Relaxed structures from a DFT study of Ge on Si's site at the 30° Shockley partial in Si (Fd-3m)

They can include metastable forms and reference structures, such as a clean host or a free molecule. Learned potentials proposed many of the starting structures, and made any amorphous part.

The defect in the dipole's cell (GeSi575, charge +2), relaxed in r2SCAN:
576
Lattice="20.5541 -18.8822 0.9265 19.5229 18.8822 -0.7957 0 0 15.3992" pbc="T T T"
Si 11.991 9.029 -0.319
Si 27.567 9.826 -0.266
Si 16.497 5.889 -0.152
Si 25.383 6.67 -0.176
Si 25.362 9.02 -0.187
Si 14.231 9.807 -0.202
Si 14.258 12.174 -0.179
Si 16.549 3.531 -0.085
Si 23.228 3.529 -0.072
Si 23.172 5.883 -0.126
Si 18.723 6.666 -0.125
Si 18.705 9.024 -0.141
Si 20.928 9.805 -0.138
Si 20.938 12.164 -0.108
Si 16.499 12.95 -0.118
Si 23.157 12.949 -0.137
Si 23.194 15.307 -0.067
Si 21.018 2.741 -0.047
Si 16.561 15.31 -0.039
Si 18.801 16.105 -0.02
Si 12.376 -0.409 0.14
Si 18.913 -0.397 0.082
Si 14.55 0.39 0.068
Si 21.12 0.385 0.062
Si 12.421 -2.776 0.265
Si 25.76 -2.748 0.255
Si 28.089 -6.661 0.405
Si 10.288 -6.033 0.435
Si 10.282 -3.725 0.434
Si 30.328 -3.448 0.448
Si 30.324 -5.838 0.506
Si 8.047 -6.724 0.552
Si 5.877 -2.77 0.666
Si 32.599 -2.72 0.832
Si 5.954 -0.389 0.843
Si 3.788 0.413 0.94
Si 39.556 -0.41 1.07
Si 37.365 0.396 1.128
Si 4.066 2.766 1.166
Si 6.332 3.533 1.242
Si 32.821 -0.38 1.287
Si 6.378 5.897 1.321
Si 33.117 3.606 1.44
Si 33.135 5.946 1.487
Si 8.627 6.649 1.52
Si 28.7 6.721 1.614
Si 28.687 9.059 1.632
Si 10.875 9.84 1.58
Si 9.185 -0.622 1.713
Si 10.948 2.696 1.68
Si 30.908 2.872 1.659
Si 13.134 5.881 1.68
Si 26.505 5.896 1.738
Si 15.355 9.029 1.736
Si 24.252 9.799 1.747
Si 13.172 3.518 1.762
Si 26.55 3.542 1.791
Si 19.841 5.882 1.809
Si 15.365 6.667 1.758
Si 22.059 6.662 1.799
Si 22.036 9.017 1.785
Si 17.587 9.807 1.781
Si 24.253 12.15 1.771
Si 17.606 12.168 1.811
Si 19.834 12.952 1.824
Si 28.831 -0.381 1.947
Si 24.477 0.389 1.943
Si 17.678 2.745 1.862
Si 24.35 2.744 1.853
Si 19.896 3.525 1.868
Si 19.888 15.311 1.901
Si 22.112 16.108 1.879
Si 15.594 -0.398 2.042
Si 22.271 -0.401 1.979
Si 11.244 0.371 2.037
Si 17.801 0.391 2.004
Si 17.967 -16.117 2.104
Si 20.19 -15.32 2.081
Si 20.179 -3.535 2.114
Si 15.725 -2.753 2.129
Si 22.397 -2.755 2.12
Si 20.243 -12.961 2.159
Si 15.824 -12.159 2.211
Si 22.472 -12.179 2.172
Si 15.824 -9.808 2.235
Si 22.49 -9.817 2.202
Si 18.04 -9.027 2.198
Si 24.722 -9.04 2.247
Si 18.017 -6.672 2.183
Si 24.711 -6.677 2.225
Si 13.57 -5.904 2.245
Si 20.235 -5.891 2.173
Si 13.525 -3.551 2.193
Si 26.903 -3.528 2.221
Si 26.942 -5.891 2.303
Si 9.169 -2.881 2.325
Si 29.127 -2.707 2.304
Si 30.892 0.612 2.269
Si 29.201 -9.851 2.403
Si 11.388 -9.064 2.351
Si 11.374 -6.726 2.371
Si 31.45 -6.661 2.464
Si 6.941 -5.955 2.495
Si 6.96 -3.615 2.542
Si 33.698 -5.908 2.662
Si 33.744 -3.543 2.741
Si 7.256 0.37 2.694
Si 36.011 -2.776 2.817
Si 2.719 -0.405 2.857
Si 0.527 0.399 2.914
Si 36.29 -0.423 3.042
Si 34.123 0.38 3.138
Si 7.478 2.709 3.151
Si 34.2 2.76 3.317
Si 32.029 6.715 3.43
Si 9.747 3.436 3.536
Si 29.794 3.716 3.549
Si 9.752 5.827 3.478
Si 29.788 6.025 3.548
Si 11.991 9.03 3.532
Si 11.987 6.649 3.578
Si 14.229 9.812 3.649
Si 27.581 9.813 3.584
Si 14.315 2.738 3.728
Si 27.655 2.767 3.718
Si 16.492 5.884 3.699
Si 23.181 5.883 3.722
Si 18.719 6.664 3.726
Si 25.393 6.673 3.671
Si 18.704 9.023 3.708
Si 25.367 9.025 3.662
Si 20.928 9.806 3.711
Si 14.251 12.182 3.675
Si 20.944 12.166 3.739
Si 16.492 12.952 3.738
Si 23.166 12.951 3.711
Si 27.699 0.399 3.844
Si 21.026 2.742 3.801
Si 16.542 3.525 3.767
Si 23.235 3.527 3.776
Si 16.548 15.313 3.82
Si 23.217 15.31 3.778
Si 18.786 16.105 3.837
Si 18.954 -0.395 3.92
Si 25.526 -0.4 3.914
Si 14.437 0.387 3.949
Si 21.159 0.387 3.9
Si 21.278 -16.115 4.002
Si 16.883 -15.317 4.05
Si 23.518 -15.32 4.022
Si 19.057 -2.751 4.029
Si 12.224 -0.426 4.046
Si 16.92 -12.959 4.12
Si 23.579 -12.96 4.101
Si 19.139 -12.173 4.091
Si 19.148 -9.814 4.12
Si 21.372 -9.034 4.123
Si 21.353 -6.675 4.107
Si 16.904 -5.892 4.109
Si 23.579 -5.899 4.135
Si 16.848 -3.538 4.054
Si 23.526 -3.541 4.067
Si 12.414 -2.772 4.123
Si 25.747 -2.748 4.108
Si 25.82 -12.186 4.163
Si 12.509 -9.834 4.248
Si 25.846 -9.818 4.185
Si 14.714 -9.03 4.169
Si 14.693 -6.679 4.158
Si 28.085 -9.039 4.301
Si 28.094 -6.66 4.253
Si 10.244 -5.913 4.292
Si 10.223 -3.552 4.298
Si 30.345 -3.454 4.29
Si 8.044 -6.723 4.405
Si 30.332 -5.842 4.351
Si 5.918 -2.789 4.508
Si 6.134 -0.427 4.631
Si 32.628 -2.737 4.661
Si 3.926 0.394 4.743
Si 30.936 0.609 4.726
Si 32.987 -0.408 5.035
Si 39.494 -0.409 4.957
Si 37.298 0.395 5.027
Si 4.085 2.758 5.005
Si 6.347 3.523 5.076
Si 6.387 5.891 5.162
Si 33.134 3.61 5.26
Si 33.141 5.948 5.332
Si 30.933 2.862 5.38
Si 8.632 6.648 5.365
Si 10.875 9.842 5.43
Si 10.921 2.683 5.545
Si 13.125 5.87 5.533
Si 28.698 6.722 5.509
Si 28.687 9.059 5.505
Si 13.157 3.503 5.616
Si 26.544 3.545 5.641
Si 26.5 5.899 5.595
Si 15.359 6.659 5.608
Si 22.061 6.662 5.645
Si 15.353 9.023 5.583
Si 22.036 9.017 5.633
Si 17.587 9.803 5.63
Si 24.251 9.797 5.596
Si 24.249 12.147 5.626
Si 28.987 -0.361 5.697
Si 17.682 2.746 5.708
Si 24.345 2.744 5.711
Si 19.899 3.526 5.715
Si 19.843 5.883 5.656
Si 17.609 12.164 5.657
Si 19.838 12.95 5.671
Si 19.896 15.31 5.743
Si 22.122 16.108 5.718
Si 15.629 -0.399 5.847
Si 17.826 0.392 5.825
Si 24.444 0.389 5.834
Si 20.182 -15.319 5.938
Si 22.246 -0.402 5.856
Si 17.956 -16.118 5.963
Si 20.239 -12.96 6.011
Si 22.468 -12.174 6.025
Si 18.04 -9.026 6.049
Si 18.015 -6.672 6.037
Si 20.233 -5.892 6.026
Si 13.531 -3.555 6.041
Si 20.176 -3.536 5.967
Si 15.73 -2.754 5.971
Si 22.393 -2.756 5.973
Si 11.089 0.352 5.986
Si 15.828 -12.156 6.056
Si 15.824 -9.806 6.085
Si 22.49 -9.813 6.052
Si 24.723 -9.034 6.099
Si 24.717 -6.669 6.074
Si 13.576 -5.908 6.087
Si 26.952 -5.88 6.149
Si 26.919 -3.512 6.066
Si 29.156 -2.693 6.138
Si 11.388 -9.067 6.176
Si 11.377 -6.73 6.172
Si 29.202 -9.852 6.252
Si 31.445 -6.658 6.318
Si 9.143 -2.87 6.303
Si 6.934 -5.956 6.35
Si 6.942 -3.619 6.422
Si 33.69 -5.901 6.52
Si 33.731 -3.533 6.606
Si 7.091 0.399 6.646
Si 35.992 -2.768 6.677
Si 2.782 -0.405 6.653
Si 0.587 0.399 6.723
Si 36.156 -0.404 6.938
Si 9.141 -0.618 6.957
Si 33.947 0.417 7.048
Si 7.449 2.727 7.021
Si 34.16 2.779 7.174
Si 9.745 5.832 7.332
Si 32.032 6.715 7.277
Si 9.732 3.445 7.393
Si 29.852 3.547 7.383
Si 29.831 5.907 7.389
Si 11.983 6.65 7.429
Si 11.991 9.029 7.381
Si 27.566 9.827 7.433
Si 16.497 5.889 7.547
Si 25.383 6.669 7.524
Si 25.362 9.02 7.513
Si 14.231 9.807 7.496
Si 14.258 12.174 7.518
Si 27.849 0.416 7.635
Si 14.328 2.738 7.574
Si 27.662 2.763 7.56
Si 16.549 3.531 7.614
Si 23.228 3.529 7.628
Si 23.172 5.883 7.573
Si 18.723 6.666 7.575
Si 18.704 9.024 7.559
Si 20.928 9.805 7.562
Si 20.938 12.164 7.591
Si 23.157 12.949 7.563
Si 16.498 12.95 7.581
Si 23.194 15.307 7.632
Si 25.635 -0.397 7.731
Si 21.018 2.741 7.653
Si 16.56 15.31 7.66
Si 18.8 16.105 7.679
Si 21.291 -16.115 7.845
Si 12.376 -0.409 7.84
Si 18.912 -0.397 7.781
Si 14.549 0.391 7.768
Si 21.118 0.385 7.761
Si 16.861 -15.32 7.904
Si 23.529 -15.323 7.862
Si 23.584 -12.962 7.944
Si 19.133 -12.175 7.943
Si 16.839 -3.536 7.905
Si 23.534 -3.535 7.915
Si 19.049 -2.752 7.88
Si 16.911 -12.961 7.971
Si 25.826 -12.192 8.007
Si 19.148 -9.816 7.97
Si 25.847 -9.822 8.033
Si 14.708 -9.034 8.02
Si 21.372 -9.033 7.974
Si 14.682 -6.682 8.011
Si 21.357 -6.674 7.956
Si 16.894 -5.892 7.96
Si 23.584 -5.894 7.983
Si 12.421 -2.776 7.965
Si 25.76 -2.747 7.954
Si 12.494 -9.82 8.098
Si 28.09 -6.66 8.104
Si 10.287 -6.033 8.134
Si 10.282 -3.724 8.134
Si 30.33 -3.446 8.146
Si 28.085 -9.04 8.15
Si 30.325 -5.837 8.205
Si 8.046 -6.723 8.252
Si 5.876 -2.77 8.366
Si 32.6 -2.72 8.532
Si 5.954 -0.389 8.543
Si 3.788 0.413 8.639
Si 39.555 -0.409 8.767
Si 37.364 0.396 8.823
Si 4.066 2.766 8.865
Si 6.332 3.533 8.941
Si 32.824 -0.38 8.983
Si 6.378 5.897 9.021
Si 33.117 3.607 9.139
Si 33.135 5.946 9.186
Si 8.627 6.65 9.219
Si 28.701 6.721 9.309
Si 28.687 9.058 9.33
Si 10.875 9.84 9.279
Si 9.185 -0.622 9.413
Si 10.948 2.697 9.379
Si 30.907 2.875 9.353
Si 13.134 5.881 9.379
Si 26.506 5.895 9.438
Si 15.355 9.03 9.435
Si 24.252 9.799 9.447
Si 13.172 3.518 9.461
Si 26.552 3.54 9.491
Si 19.841 5.882 9.509
Si 15.365 6.667 9.457
Si 22.059 6.662 9.499
Si 22.036 9.017 9.484
Si 17.587 9.808 9.48
Si 24.253 12.15 9.471
Si 17.605 12.169 9.51
Si 19.834 12.952 9.524
Si 28.83 -0.383 9.642
Si 24.477 0.388 9.638
Si 17.678 2.745 9.562
Si 24.351 2.744 9.552
Si 19.896 3.525 9.567
Si 19.888 15.311 9.601
Si 22.112 16.108 9.578
Si 15.594 -0.398 9.741
Si 22.271 -0.401 9.676
Si 11.244 0.371 9.737
Si 17.801 0.391 9.704
Si 17.966 -16.117 9.803
Si 20.189 -15.32 9.781
Si 20.178 -3.535 9.813
Si 15.725 -2.753 9.829
Si 22.397 -2.755 9.819
Si 20.243 -12.961 9.858
Si 15.824 -12.159 9.91
Si 22.472 -12.179 9.871
Si 15.824 -9.808 9.935
Si 22.49 -9.817 9.901
Si 18.04 -9.027 9.897
Si 24.722 -9.04 9.947
Si 18.017 -6.672 9.882
Si 24.711 -6.677 9.924
Si 13.57 -5.904 9.944
Si 20.235 -5.891 9.872
Si 13.525 -3.551 9.892
Si 26.904 -3.527 9.92
Si 30.889 0.613 9.938
Si 26.943 -5.891 10.003
Si 9.169 -2.881 10.025
Si 29.129 -2.707 10.003
Si 29.201 -9.851 10.103
Si 11.388 -9.064 10.05
Si 11.374 -6.726 10.071
Si 31.45 -6.66 10.163
Si 6.941 -5.955 10.195
Si 6.96 -3.615 10.242
Si 33.699 -5.91 10.36
Si 33.747 -3.547 10.439
Si 7.256 0.37 10.394
Si 36.013 -2.777 10.516
Si 2.718 -0.405 10.556
Si 0.526 0.399 10.613
Si 36.295 -0.423 10.738
Si 34.13 0.38 10.834
Si 7.478 2.709 10.851
Si 34.199 2.761 11.017
Si 32.029 6.716 11.129
Si 9.747 3.436 11.236
Si 29.793 3.719 11.245
Si 9.752 5.827 11.177
Si 29.787 6.027 11.244
Si 11.991 9.03 11.232
Si 11.987 6.65 11.278
Si 14.229 9.812 11.349
Si 27.582 9.812 11.283
Si 14.315 2.738 11.427
Si 27.655 2.764 11.418
Si 16.492 5.884 11.398
Si 23.182 5.882 11.421
Si 18.719 6.664 11.425
Si 25.394 6.673 11.37
Si 18.704 9.023 11.408
Si 25.368 9.024 11.362
Si 20.928 9.806 11.411
Si 14.251 12.181 11.375
Si 20.944 12.166 11.439
Si 16.493 12.952 11.437
Si 23.165 12.951 11.41
Si 27.692 0.395 11.539
Si 21.026 2.742 11.5
Si 16.542 3.525 11.466
Si 23.236 3.526 11.475
Si 16.548 15.313 11.52
Si 23.216 15.311 11.477
Si 18.786 16.105 11.536
Si 18.954 -0.395 11.619
Si 25.52 -0.402 11.61
Si 14.437 0.387 11.649
Si 21.161 0.387 11.599
Si 21.278 -16.115 11.702
Si 16.882 -15.317 11.749
Si 23.518 -15.321 11.722
Si 19.057 -2.751 11.728
Si 12.224 -0.426 11.746
Si 16.92 -12.958 11.819
Si 23.579 -12.96 11.8
Si 19.139 -12.173 11.79
Si 19.148 -9.814 11.819
Si 21.372 -9.034 11.822
Si 21.352 -6.676 11.806
Si 16.904 -5.892 11.808
Si 23.578 -5.9 11.834
Si 16.848 -3.538 11.753
Si 23.525 -3.542 11.766
Si 12.414 -2.772 11.822
Si 25.746 -2.749 11.807
Si 25.82 -12.186 11.863
Si 12.509 -9.834 11.947
Si 25.846 -9.818 11.885
Si 14.715 -9.029 11.868
Si 14.693 -6.679 11.858
Si 28.086 -9.039 12.001
Si 28.094 -6.66 11.953
Si 10.244 -5.913 11.991
Si 10.223 -3.552 11.997
Si 30.346 -3.452 11.991
Si 8.044 -6.724 12.104
Si 30.332 -5.841 12.051
Si 5.918 -2.789 12.207
Si 6.133 -0.427 12.331
Si 32.635 -2.746 12.363
Si 3.925 0.394 12.443
Ge 30.94 0.604 12.44
Si 33.026 -0.428 12.736
Si 39.493 -0.409 12.657
Si 37.298 0.394 12.727
Si 4.085 2.758 12.705
Si 6.347 3.523 12.775
Si 6.387 5.891 12.862
Si 33.14 3.618 12.962
Si 33.145 5.954 13.032
Si 30.935 2.896 13.085
Si 8.632 6.648 13.064
Si 10.874 9.842 13.13
Si 10.921 2.683 13.244
Si 13.125 5.87 13.233
Si 28.698 6.721 13.209
Si 28.687 9.059 13.204
Si 13.157 3.502 13.316
Si 26.544 3.545 13.341
Si 26.5 5.899 13.295
Si 15.359 6.659 13.308
Si 22.061 6.662 13.344
Si 15.353 9.024 13.283
Si 22.036 9.017 13.332
Si 17.587 9.803 13.329
Si 24.252 9.797 13.296
Si 24.249 12.147 13.325
Si 28.951 -0.378 13.403
Si 17.682 2.746 13.408
Si 24.345 2.744 13.411
Si 19.9 3.526 13.414
Si 19.843 5.882 13.356
Si 17.609 12.164 13.357
Si 19.838 12.95 13.37
Si 19.896 15.31 13.443
Si 22.122 16.108 13.418
Si 15.63 -0.399 13.547
Si 17.827 0.392 13.525
Si 24.445 0.389 13.534
Si 20.181 -15.32 13.638
Si 22.247 -0.402 13.556
Si 17.955 -16.118 13.663
Si 20.238 -12.96 13.711
Si 22.467 -12.175 13.724
Si 18.042 -9.025 13.749
Si 18.016 -6.671 13.737
Si 20.233 -5.892 13.725
Si 13.532 -3.555 13.741
Si 20.176 -3.535 13.666
Si 15.73 -2.754 13.67
Si 22.393 -2.756 13.673
Si 11.089 0.352 13.686
Si 15.831 -12.152 13.756
Si 15.826 -9.803 13.785
Si 22.489 -9.814 13.752
Si 24.722 -9.036 13.798
Si 24.715 -6.672 13.773
Si 13.576 -5.908 13.786
Si 26.949 -5.885 13.849
Si 26.915 -3.518 13.766
Si 29.15 -2.702 13.84
Si 11.389 -9.067 13.876
Si 11.378 -6.73 13.872
Si 29.202 -9.852 13.951
Si 31.445 -6.658 14.018
Si 6.935 -5.957 14.05
Si 9.143 -2.871 14.002
Si 6.942 -3.619 14.122
Si 33.691 -5.904 14.222
Si 33.733 -3.537 14.309
Si 7.09 0.399 14.346
Si 35.994 -2.768 14.378
Si 2.781 -0.404 14.353
Si 0.585 0.399 14.423
Si 36.161 -0.405 14.642
Si 9.141 -0.618 14.656
Si 7.449 2.727 14.721
Si 33.954 0.416 14.753
Si 34.161 2.779 14.875
Si 9.745 5.832 15.031
Si 32.032 6.717 14.978
Si 9.732 3.445 15.092
Si 29.85 3.551 15.09
Si 29.83 5.911 15.093
Si 11.983 6.65 15.129
Si 27.843 0.417 15.343
Si 14.328 2.738 15.273
Si 27.661 2.764 15.259
Si 25.631 -0.398 15.435
Si 21.291 -16.115 15.545
Si 16.862 -15.32 15.604
Si 23.529 -15.323 15.561
Si 23.584 -12.962 15.644
Si 19.133 -12.175 15.643
Si 16.84 -3.536 15.605
Si 23.533 -3.536 15.615
Si 19.05 -2.752 15.58
Si 16.912 -12.96 15.671
Si 25.826 -12.192 15.707
Si 19.148 -9.816 15.67
Si 25.847 -9.823 15.732
Si 14.709 -9.033 15.719
Si 21.372 -9.034 15.673
Si 14.682 -6.682 15.711
Si 21.357 -6.674 15.656
Si 16.894 -5.891 15.66
Si 23.584 -5.895 15.683
Si 12.494 -9.819 15.798
Si 28.085 -9.041 15.85
